Relaxed structures: F-43m ZnS(110) on I-42m Ag2ZnSnS4(001)

3 cells of ZnS(110) on 2 of Ag2ZnSnS4(001), with [001] along [100]; the film is strained by +1.5% and −4.3% in the plane and +0.5% along its normal. The learned potential PET-MAD placed the film on the substrate, for up to three pairs of terminations. DFT then relaxed up to 6 Å on each side of the interface, with the rest of the substrate held and the rest of the film rigid, and the same atoms of each slab alone.

The interface (16 Ag, 62 S, 8 Sn and 38 Zn atoms), relaxed in r2SCAN+rVV10:
124
Lattice="5.4507 0 0 0 10.9014 0 0 0 56" pbc="T T F"
Ag 2.716 0.005 7.113
Ag 2.716 5.455 7.113
S 1.13 1.625 7.524
S 4.308 3.839 7.52
S 1.13 7.076 7.524
S 4.308 9.29 7.52
Zn 2.724 2.728 8.911
Zn 2.724 8.179 8.911
Sn 5.448 0.004 8.97
Sn 5.448 5.455 8.97
S 4.025 1.396 10.36
S 1.421 4.066 10.359
S 4.025 6.847 10.36
S 1.421 9.516 10.359
Ag 2.725 0 12.001
Ag 0 2.725 12.001
Ag 2.725 5.451 12.001
Ag 0 8.176 12.001
S 1.328 1.328 13.64
S 4.122 4.122 13.64
S 1.328 6.779 13.64
S 4.122 9.573 13.64
Zn 0 0 15.039
Sn 2.725 2.725 15.039
Zn 0 5.451 15.039
Sn 2.725 8.176 15.039
S 4.122 1.328 16.438
S 1.328 4.122 16.438
S 4.122 6.779 16.438
S 1.328 9.573 16.438
Ag 2.725 0 18.077
Ag 0 2.725 18.077
Ag 2.725 5.451 18.077
Ag 0 8.176 18.077
S 1.397 1.397 19.716
S 4.054 4.054 19.716
S 1.397 6.848 19.716
S 4.054 9.504 19.716
Sn 0 0 21.115
Zn 2.725 2.725 21.115
Sn 0 5.451 21.115
Zn 2.725 8.176 21.115
S 4.054 1.397 22.513
S 1.397 4.054 22.513
S 4.054 6.848 22.513
S 1.397 9.504 22.513
Ag 2.725 0 24.153
Ag 0 2.725 24.153
Ag 2.725 5.451 24.153
Ag 0 8.176 24.153
S 4.121 4.104 25.726
S 1.28 1.265 25.794
S 1.335 6.839 25.782
S 4.134 9.558 25.88
Sn 2.698 2.717 27.111
Zn 0.039 5.419 27.11
Zn 5.432 0.028 27.292
Sn 2.757 8.123 27.26
S 3.956 1.274 28.543
S 1.495 4.268 28.546
S 4.037 6.547 28.514
S 1.505 9.649 28.835
Ag 5.072 3.214 29.63
Ag 5.318 8.258 29.878
Zn 2.128 9.573 31.403
S 3.605 0.394 31.529
S 3.619 4.015 31.52
S 3.574 7.79 31.609
Zn 2.462 5.883 31.883
Zn 2.415 2.185 32.023
S 0.845 9.531 33.412
Zn 4.773 0.347 33.468
S 0.751 2.216 33.534
Zn 4.858 4.074 33.468
S 0.805 5.907 33.454
Zn 4.841 7.775 33.52
S 3.523 0.429 35.419
Zn 2.117 2.248 35.416
S 3.531 4.074 35.386
Zn 2.106 5.886 35.397
S 3.523 7.704 35.415
Zn 2.098 9.525 35.366
Zn 4.84 0.435 37.306
S 0.799 2.252 37.305
Zn 4.84 4.069 37.306
S 0.799 5.886 37.305
Zn 4.84 7.703 37.306
S 0.799 9.52 37.305
S 3.525 0.435 39.214
Zn 2.114 2.252 39.214
S 3.525 4.069 39.214
Zn 2.114 5.886 39.214
S 3.525 7.703 39.214
Zn 2.114 9.52 39.214
Zn 4.84 0.435 41.123
S 0.799 2.252 41.123
Zn 4.84 4.069 41.123
S 0.799 5.886 41.123
Zn 4.84 7.703 41.123
S 0.799 9.52 41.123
S 3.525 0.435 43.031
Zn 2.114 2.252 43.031
S 3.525 4.069 43.031
Zn 2.114 5.886 43.031
S 3.525 7.703 43.031
Zn 2.114 9.52 43.031
Zn 4.851 0.441 44.907
Zn 4.851 4.075 44.907
Zn 4.851 7.709 44.907
S 0.818 2.258 44.961
S 0.818 5.892 44.961
S 0.818 9.526 44.961
S 3.518 0.445 46.813
S 3.518 4.079 46.813
S 3.518 7.713 46.813
Zn 2.099 2.262 46.941
Zn 2.099 5.896 46.941
Zn 2.099 9.529 46.941
Zn 5.216 0.447 48.293
Zn 5.216 4.08 48.293
Zn 5.216 7.714 48.293
S 0.894 2.263 48.895
S 0.894 5.896 48.895
S 0.894 9.53 48.895

The strained slab of F-43m ZnS(110) alone (30 S and 30 Zn atoms), relaxed in r2SCAN+rVV10:
60
Lattice="5.4507 0 0 0 10.9014 0 0 0 30.72" pbc="T T F"
S 3.618 0.439 6.631
S 3.617 4.073 6.633
S 3.617 7.708 6.632
Zn 2.492 2.257 7.235
Zn 2.491 5.892 7.235
Zn 2.491 9.525 7.235
Zn 4.822 0.438 8.588
Zn 4.823 4.071 8.588
Zn 4.822 7.705 8.588
S 0.791 2.255 8.717
S 0.79 5.889 8.717
S 0.79 9.522 8.717
S 3.542 0.434 10.569
Zn 2.125 2.251 10.621
S 3.542 4.068 10.57
Zn 2.124 5.885 10.621
S 3.542 7.701 10.57
Zn 2.124 9.518 10.621
Zn 4.835 0.428 12.499
S 0.794 2.245 12.499
Zn 4.835 4.061 12.499
S 0.794 5.879 12.499
Zn 4.835 7.695 12.499
S 0.794 9.512 12.499
S 3.519 0.428 14.407
Zn 2.109 2.245 14.408
S 3.519 4.062 14.407
Zn 2.109 5.878 14.408
S 3.519 7.695 14.407
Zn 2.109 9.512 14.408
Zn 4.835 0.428 16.316
S 0.794 2.245 16.316
Zn 4.835 4.061 16.316
S 0.794 5.879 16.316
Zn 4.835 7.695 16.316
S 0.794 9.512 16.316
S 3.519 0.428 18.224
Zn 2.109 2.245 18.225
S 3.519 4.062 18.224
Zn 2.109 5.878 18.225
S 3.519 7.695 18.224
Zn 2.109 9.512 18.225
Zn 4.846 0.434 20.1
Zn 4.846 4.068 20.1
Zn 4.846 7.702 20.1
S 0.813 2.251 20.155
S 0.813 5.885 20.155
S 0.813 9.518 20.155
S 3.512 0.438 22.006
S 3.512 4.072 22.006
S 3.512 7.705 22.006
Zn 2.094 2.255 22.134
Zn 2.094 5.888 22.134
Zn 2.094 9.522 22.134
Zn 5.211 0.439 23.486
Zn 5.211 4.073 23.486
Zn 5.211 7.707 23.486
S 0.888 2.255 24.089
S 0.888 5.889 24.089
S 0.888 9.523 24.089
